Relaxed structures from a DFT study of the aqueous equilibrium [Ce(NO3)(H2O)7]²⁺ ⇌ [Ce(NO3)(OH)(H2O)6]⁺ + H⁺; ligand, in any protonation state: nitrate

They can include metastable forms and fragments. Learned potentials proposed many of the starting structures.

A dissolved species (1 Ce, 12 H, 1 N and 9 O atoms, charge +2, doublet), relaxed in B3LYP-D4 in a continuum of water:
23
pbc="F F F"
Ce -0.047 0.203 -0.028
O 0.022 0.044 -4.322
N -0.023 0.087 -3.099
O 0.749 0.84 -2.434
O -0.837 -0.616 -2.437
O 1.267 -1.927 -0.491
O 2.387 0.914 0.207
O 0.278 -0.538 2.387
O -0.122 2.345 1.391
O -2.186 1.486 -0.602
O -1.82 -1.587 0.366
H 2.068 -2.08 0.035
H 0.777 -2.765 -0.474
H 2.797 0.82 1.082
H 3.021 0.531 -0.42
H 0.687 -1.405 2.537
H 0.754 0.08 2.966
H -0.981 2.621 1.75
H 0.503 2.413 2.131
H -2.794 1.045 -1.217
H -2.741 1.818 0.122
H -1.595 -2.305 0.979
H -2.165 -2.023 -0.43

A dissolved species (1 Ce, 12 H, 1 N and 9 O atoms, charge +2, doublet), relaxed in B3LYP-D4 in a continuum of water:
23
pbc="F F F"
Ce -0.015 -0.012 -0.154
O 1.919 0.74 -1.751
N 2.822 -0.044 -1.331
O 2.499 -0.829 -0.395
O 3.949 -0.039 -1.809
O -2.06 -0.073 -1.716
O -0.096 -2.29 -1.269
O -2 0.094 1.433
O 0.548 -1.506 1.853
O -0.605 2.377 -0.861
O 1.205 1.505 1.47
H 0.781 2.34 1.727
H -2.686 0.667 -1.663
H 1.387 -1.987 1.77
H -1.477 2.713 -0.598
H -0.952 -2.719 -1.434
H -2.717 0.714 1.223
H -1.816 0.216 2.378
H -2.606 -0.875 -1.71
H -0.114 -2.179 2.081
H 0.489 -2.988 -0.933
H 1.518 1.104 2.296
H 0.027 3.069 -0.608

A dissolved species (1 Ce, 14 H, 1 N and 10 O atoms, charge +2, doublet), relaxed in B3LYP-D4 in a continuum of water:
26
pbc="F F F"
Ce 0.018 -0.147 0.013
O 0.482 0.341 2.639
N 0.835 -0.833 2.931
O 0.867 -1.674 1.984
O 1.134 -1.152 4.078
O 1.796 -1.599 -1.139
O -1.014 -2.497 -0.33
O 0.677 1.077 -2.18
O -1.998 0.083 -1.589
O 2.285 1.027 0.416
O -0.697 2.288 0.396
O -2.154 -0.293 1.432
H -0.468 -3.235 -0.015
H 2.36 1.435 1.294
H 2.617 -1.158 -1.409
H -2.437 0.539 1.843
H -0.003 2.955 0.271
H -1.893 0.683 -2.344
H 0.439 2.017 -2.205
H -2.857 0.306 -1.196
H -1.279 -2.737 -1.232
H 1.529 -2.141 -1.899
H -2.944 -0.644 0.99
H 1.624 1.047 -2.392
H -1.447 2.594 -0.139
H 2.53 1.719 -0.218

A dissolved species (1 Ce, 16 H, 1 N and 11 O atoms, charge +2, doublet), relaxed in B3LYP-D4 in a continuum of water:
29
pbc="F F F"
Ce -0.051 0.129 0.167
O -0.706 0.818 -2.324
N -0.609 0.222 -3.429
O -0.876 0.817 -4.478
O -0.242 -0.983 -3.453
O -2.31 -0.415 1.342
O 2.36 0.2 1.181
O 0.404 -2.006 1.539
O -0.035 1.209 2.515
O 1.315 2.219 -0.594
O -1.274 -1.85 -0.976
O 1.715 -0.935 -1.412
O -1.59 2.221 0.131
H 2.439 0.294 2.143
H 0.303 0.666 3.245
H 2.266 2.065 -0.484
H -1.116 3.061 0.027
H -0.976 -1.813 -1.909
H 2.079 -1.776 -1.095
H 1.014 -1.902 2.287
H -2.289 -0.406 2.312
H 1.22 -1.153 -2.228
H -2.163 2.342 0.905
H -0.385 -2.436 1.908
H -1.024 -2.73 -0.653
H 2.927 -0.553 0.95
H 1.192 2.428 -1.534
H -2.694 -1.273 1.099
H -0.895 1.541 2.818

A dissolved species (1 Ce, 10 H, 1 N and 8 O atoms, charge +2, doublet), relaxed in B3LYP-D4 in a continuum of water:
20
pbc="F F F"
Ce -0.164 -0.065 0.085
O -4.337 0.227 0.985
N -3.15 0.144 0.707
O -2.386 1.155 0.729
O -2.616 -0.958 0.381
O 2.343 -0.263 -0.149
O 0.075 -2.505 -0.516
O 0.493 -0.291 2.505
O 0.435 2.382 0.231
O 0.007 0.171 -2.404
H 2.908 0.115 0.544
H 2.744 0.005 -0.992
H -0.68 -2.993 -0.882
H 0.855 -2.81 -1.007
H 0.817 0.509 2.952
H 1.107 -1 2.76
H -0.29 3.025 0.156
H 1.15 2.725 -0.331
H 0.352 -0.56 -2.943
H 0.339 0.987 -2.812

A dissolved species (1 Ce, 14 H, 1 N and 10 O atoms, charge +2, doublet), relaxed in B3LYP-D4 in a continuum of water:
26
pbc="F F F"
Ce -0.019 0.107 0.112
O 0.853 0.151 2.62
N 0.757 -1.085 2.87
O 0.346 -1.826 1.934
O 1.049 -1.542 3.971
O 2.192 -1.197 -0.287
O -0.847 -2.08 -0.92
O 0.712 0.505 -2.335
O -2.031 0.81 -1.368
O 1.982 1.752 0.149
O -0.849 2.391 0.97
O -2.208 -0.326 1.412
H -0.171 -2.736 -1.155
H 1.89 2.564 -0.374
H 2.223 -2.059 0.156
H -2.918 0.325 1.292
H -0.199 2.958 1.415
H -1.916 0.777 -2.331
H 1.673 0.565 -2.461
H -2.863 0.342 -1.19
H -1.411 -1.995 -1.706
H 2.428 -1.37 -1.212
H -2.62 -1.19 1.252
H 0.41 -0.15 -2.985
H -1.282 2.958 0.312
H 2.816 1.35 -0.141

A dissolved species (1 Ce, 14 H, 1 N and 10 O atoms, charge +2, doublet), relaxed in B3LYP-D4 in a continuum of water:
26
pbc="F F F"
Ce 0.075 -0.003 -0.07
O 2.233 0.125 -1.582
N 3.1 0.284 -0.673
O 2.677 0.324 0.515
O 4.293 0.391 -0.938
O -0.492 -1.493 -2.095
O 0.242 -0.052 2.488
O -0.598 1.536 -2.037
O 1.261 -2.27 0.358
O 0.66 2.435 0.576
O -2.106 1.23 0.6
O -1.706 -1.707 0.728
H -0.144 -1.196 -2.951
H -1.435 -1.667 -2.247
H -0.462 -0.547 2.938
H 0.272 0.813 2.928
H -1.351 1.251 -2.579
H -0.784 2.459 -1.801
H 1.708 -2.349 1.215
H 0.739 -3.083 0.263
H 1.431 2.531 1.157
H -0.058 2.926 1.007
H -2.764 1.328 -0.107
H -2.592 0.861 1.355
H -1.579 -2.634 0.471
H -2.62 -1.494 0.481

A dissolved species (1 Ce, 16 H, 1 N and 11 O atoms, charge +2, doublet), relaxed in B3LYP-D4 in a continuum of water:
29
pbc="F F F"
Ce 0.307 -0.118 -0.015
O -2.265 0.098 0.906
N -3.063 1.072 0.938
O -2.71 2.176 0.444
O -4.179 0.942 1.451
O 1.768 -2.263 -0.035
O -0.008 2.073 1.289
O -0.229 -1.361 2.197
O 2.11 1.482 -0.986
O -1.287 -1.991 -0.842
O 0.962 -0.77 -2.452
O -1.058 1.304 -1.662
O 2.315 0.166 1.626
H 1.993 1.725 -1.918
H 3.176 -0.092 1.26
H -2.2 -1.804 -0.566
H 1.19 -1.703 -2.593
H -1.681 1.802 -1.091
H 0.633 2.786 1.148
H 2.075 -2.555 0.838
H 0.004 -2.303 2.202
H -1.18 -1.328 2.394
H 2.21 -0.367 2.43
H 0.269 -0.576 -3.103
H -0.542 1.974 -2.137
H 1.335 -3.04 -0.427
H 2.258 2.319 -0.517
H -1.324 -2.077 -1.808
H -0.88 2.431 1.028

A dissolved species (1 Ce, 12 H, 1 N and 9 O atoms, charge +2, doublet), relaxed in B3LYP-D4 in a continuum of water:
23
pbc="F F F"
Ce -0.021 -0.028 0.164
O -0.667 -4.133 1.228
N -0.483 -2.96 0.931
O -1.395 -2.091 1.056
O 0.628 -2.554 0.481
O -0.692 -1.058 -2.064
O -2.499 0.557 -0.166
O -0.776 1.548 2.032
O 2.155 -0.414 -1.129
O 1.871 0.24 1.874
O 0.378 2.12 -1.115
H 0.019 -1.188 -2.712
H -1.415 -0.63 -2.55
H -3.038 -0.131 -0.589
H -2.686 1.37 -0.663
H -1.627 1.998 1.909
H -0.175 2.213 2.404
H 2.791 0.319 -1.136
H 2.664 -1.196 -0.86
H 2.779 0.164 1.539
H 1.878 0.993 2.486
H 0.615 2.05 -2.054
H -0.303 2.812 -1.066

A dissolved species (1 Ce, 10 H, 1 N and 8 O atoms, charge +2, doublet), relaxed in B3LYP-D4 in a continuum of water:
20
pbc="F F F"
Ce 0.051 0.228 -0.005
O 2.179 0.881 -1.393
N 1.647 1.8 -2.082
O 2.275 2.416 -2.931
O 0.427 2.047 -1.845
O 1.931 -1.23 0.835
O -1.287 -1.44 1.356
O 0.111 1.358 2.234
O -0.462 -1.521 -1.729
O -2.228 1.117 -0.56
H 2.846 -0.915 0.751
H 1.87 -1.645 1.71
H -1.207 -1.404 2.323
H -1.24 -2.382 1.122
H 0.547 0.93 2.989
H -0.693 1.771 2.588
H -1.389 -1.77 -1.881
H 0.034 -2.356 -1.7
H -2.391 1.516 -1.43
H -3.022 0.599 -0.348

A dissolved species (1 Ce, 16 H, 1 N and 11 O atoms, charge +2, doublet), relaxed in B3LYP-D4 in a continuum of water:
29
pbc="F F F"
Ce 0.202 0.023 0.252
O -0.579 -0.874 -2.174
N -1.682 -0.836 -2.78
O -2.68 -0.315 -2.215
O -1.779 -1.306 -3.918
O 1.759 0.711 -1.708
O -2.116 -1.076 0.45
O -1.471 1.742 -0.705
O 1.201 -2.264 -0.454
O 1.233 2.407 0.594
O 0.238 -1.578 2.317
O 2.624 -0.139 1.2
O -0.848 1.175 2.328
H -2.055 1.223 -1.296
H 1.621 0.166 -2.5
H 2.713 0.679 -1.533
H -2.675 -0.767 1.18
H -2.593 -0.842 -0.372
H -1.075 2.428 -1.265
H 1.018 -2.47 -1.385
H 2.165 -2.321 -0.361
H 1.253 2.953 -0.208
H 0.774 2.946 1.258
H 0.543 -2.462 2.054
H -0.632 -1.724 2.721
H 2.691 -0.655 2.02
H 2.947 0.748 1.428
H -1.523 1.832 2.092
H -1.273 0.596 2.98

A dissolved species (1 Ce, 16 H, 1 N and 11 O atoms, charge +2, doublet), relaxed in B3LYP-D4 in a continuum of water:
29
pbc="F F F"
Ce 0.184 -0.001 -0.112
O -1.815 -0.301 1.591
N -3.016 -0.66 1.443
O -3.438 -0.951 0.294
O -3.764 -0.723 2.423
O 2.65 0.733 0.105
O 0.962 -2.03 1.294
O -1.163 -2.025 -0.975
O 0.704 0.605 2.398
O -1.951 0.766 -1.421
O -0.123 2.55 0.225
O 1.691 -1.575 -1.56
O 0.809 1.266 -2.3
H -2.069 -1.889 -0.627
H 3.098 0.415 0.905
H 2.779 1.695 0.107
H 1.371 -1.748 2.128
H 1.618 -2.594 0.855
H -0.867 -2.874 -0.612
H 1.229 1.406 2.554
H -0.103 0.717 2.927
H -2.127 1.713 -1.304
H -2.687 0.306 -0.971
H 0.251 2.937 1.032
H 0.206 3.099 -0.505
H 2.557 -1.185 -1.758
H 1.315 -1.814 -2.422
H 1.598 0.926 -2.75
H 0.102 1.236 -2.965

A dissolved species with 12 outer waters (1 Ce, 38 H, 1 N and 22 O atoms, charge +2, doublet), relaxed in B3LYP-D4 in a continuum of water:
62
pbc="F F F"
Ce -0.274 -1.636 2.355
O -1.291 -0.277 4.363
N -1.496 -1.24 5.158
O -1.181 -2.394 4.753
O -1.978 -1.058 6.272
O 0.779 -3.969 2.389
O -0.714 -2.693 0.072
O 1.808 -1.049 0.923
O -1.09 -0.293 -1.182
O 1.626 -1.281 4.018
O -0.759 0.6 1.349
O -2.806 -1.819 2.077
H 0.14 -2.998 -0.309
H 1.876 -0.315 4.061
H 1.156 -4.289 1.553
H -3.192 -0.985 1.696
H -0.17 1.37 1.563
H -0.47 -0.137 -1.909
H 1.653 -0.206 0.47
H -1.966 0.069 -1.469
H -0.953 -1.906 -0.478
H 1.455 -4.146 3.064
H -3.084 -2.534 1.484
H 1.92 -1.716 0.206
H -0.75 0.445 0.371
H 2.44 -1.75 3.778
O -2.955 3.094 -3.027
H -2.117 2.804 -3.451
H -2.704 3.839 -2.459
O -3.553 0.629 1.167
H -2.612 0.859 1.323
H -3.649 0.696 0.191
O -0.638 1.77 -4.044
H -0.095 1.947 -3.235
H -1.149 0.975 -3.827
O 2.189 3.79 0.136
H 1.789 3.302 -0.623
H 3.129 3.553 0.123
O 1.827 -3.027 -0.999
H 2.428 -3.787 -1.018
H 1.759 -2.705 -1.921
O 1.136 0.062 -5.445
H 0.581 0.766 -5.039
H 2.013 0.462 -5.551
O 0.853 2.259 -1.752
H 0.19 1.967 -1.107
H 1.489 1.496 -1.82
O 0.802 2.64 2.15
H 0.251 3.342 2.529
H 1.346 3.083 1.443
O 1.078 -1.761 -3.406
H 1.129 -1.174 -4.203
H 0.129 -1.893 -3.255
O -3.528 0.796 -1.655
H -4.175 0.305 -2.184
H -3.39 1.657 -2.128
O 2.266 1.314 4.062
H 2.097 1.744 4.913
H 1.742 1.828 3.399
O 2.574 0.226 -2.113
H 2.029 -0.522 -2.446
H 3.061 -0.128 -1.354

A dissolved species with 12 outer waters (1 Ce, 38 H, 1 N and 22 O atoms, charge +2, doublet), relaxed in B3LYP-D4 in a continuum of water:
62
pbc="F F F"
Ce 0.151 0.293 0.357
O 1.246 0.583 2.796
N 1.057 -0.567 3.286
O 0.577 -1.439 2.514
O 1.33 -0.818 4.457
O 2.303 -1.11 0.158
O -0.616 -2.083 -0.292
O 0.825 0.53 -2.131
O -1.98 0.691 -1.014
O 2.124 1.959 0.241
O -0.71 2.658 0.936
O -1.751 0.113 2.076
H 0.09 -2.771 -0.235
H 1.981 2.553 -0.527
H 2.12 -2.076 0.19
H -2.474 0.764 1.93
H -0.3 2.987 1.774
H -1.836 0.514 -1.968
H 1.714 0.155 -2.327
H -2.737 0.109 -0.771
H -1.141 -2.264 -1.107
H 2.751 -0.955 -0.703
H -2.162 -0.78 2.045
H 0.179 0.171 -2.785
H -0.626 3.384 0.262
H 3.042 1.63 0.119
O 4.756 1.242 -0.387
H 5.305 2.021 -0.571
H 5.277 0.705 0.231
O -3.976 -1.178 -0.542
H -3.731 -1.67 0.276
H -4.932 -1.024 -0.497
O -2.658 -2.41 1.51
H -1.863 -2.5 0.931
H -2.743 -3.237 2.007
O -1.31 -0.251 -3.575
H -1.721 -1.119 -3.346
H -1.612 -0.017 -4.465
O -0.532 4.585 -0.952
H -1.339 4.616 -1.487
H 0.148 4.158 -1.529
O 1.431 3.187 -2.182
H 1.166 2.251 -2.357
H 2.031 3.443 -2.898
O -2.373 -2.424 -2.378
H -3.119 -2.078 -1.832
H -2.644 -3.297 -2.699
O 1.469 -3.747 0.203
H 1.321 -4.076 1.125
H 1.822 -4.488 -0.312
O 0.465 3.237 3.336
H -0.18 3.383 4.045
H 0.762 2.313 3.448
O -3.364 2.302 1.568
H -3.882 2.205 0.755
H -2.465 2.574 1.263
O 0.967 -4.185 2.837
H 0.137 -4.644 3.042
H 0.758 -3.23 2.919
O 3.436 -0.296 -2.232
H 3.977 -0.864 -2.801
H 4.057 0.286 -1.736

A dissolved species with 12 outer waters (1 Ce, 40 H, 1 N and 23 O atoms, charge +2, doublet), relaxed in B3LYP-D4 in a continuum of water:
65
pbc="F F F"
Ce -0.744 -0.416 -0.762
O -0.539 -0.975 -3.308
N -0.141 -2.009 -3.919
O 0.331 -1.9 -5.057
O -0.236 -3.13 -3.369
O -2.935 -0.418 0.49
O 2.486 1.624 0.524
O -0.2 -1.475 1.565
O -0.393 1.545 0.928
O 0.857 1.36 -1.789
O -1.798 -2.704 -1.117
O 1.316 -1.889 -1.058
O -2.362 1.12 -1.969
H 2.87 2.497 0.697
H -0.559 1.338 1.881
H 1.499 1.587 -1.081
H -1.885 1.901 -2.324
H -1.291 -3.073 -1.872
H 1.96 -1.986 -0.298
H 0.622 -1.119 1.961
H -3.28 0.441 0.777
H 1.054 -2.786 -1.32
H -3.074 1.513 -1.407
H -0.904 -1.196 2.172
H -1.66 -3.306 -0.348
H 3.215 1.093 0.103
H 0.336 2.184 -1.966
H -3.09 -1.062 1.238
H 0.571 1.703 0.877
O -2.038 -1.123 4.615
H -1.494 -0.361 4.306
H -2.634 -0.754 5.285
O 1.974 -0.066 2.695
H 2.67 -0.076 3.37
H 2.236 0.62 2.035
O -0.468 0.921 3.594
H 0.455 0.599 3.474
H -0.402 1.698 4.17
O -4.112 2.591 -0.451
H -3.368 3.119 -0.077
H -4.627 2.287 0.311
O -0.824 3.407 -2.313
H -1.137 3.793 -1.46
H -0.7 4.141 -2.934
O 2.165 1.019 -4.204
H 1.684 1.21 -3.365
H 2.768 1.768 -4.324
O 3.172 -1.968 0.855
H 2.793 -1.459 1.597
H 3.756 -1.316 0.402
O -3.31 -2.217 2.433
H -2.883 -1.854 3.247
H -2.731 -2.953 2.146
O 4.357 0.035 -0.638
H 4.081 -0.321 -1.528
H 5.287 0.294 -0.718
O -1.747 3.821 0.22
H -1.592 4.56 0.826
H -1.225 3.057 0.57
O -1.366 -3.948 1.285
H -0.682 -3.274 1.49
H -0.976 -4.811 1.489
O 3.341 -1.102 -2.865
H 2.984 -0.381 -3.434
H 2.565 -1.417 -2.353
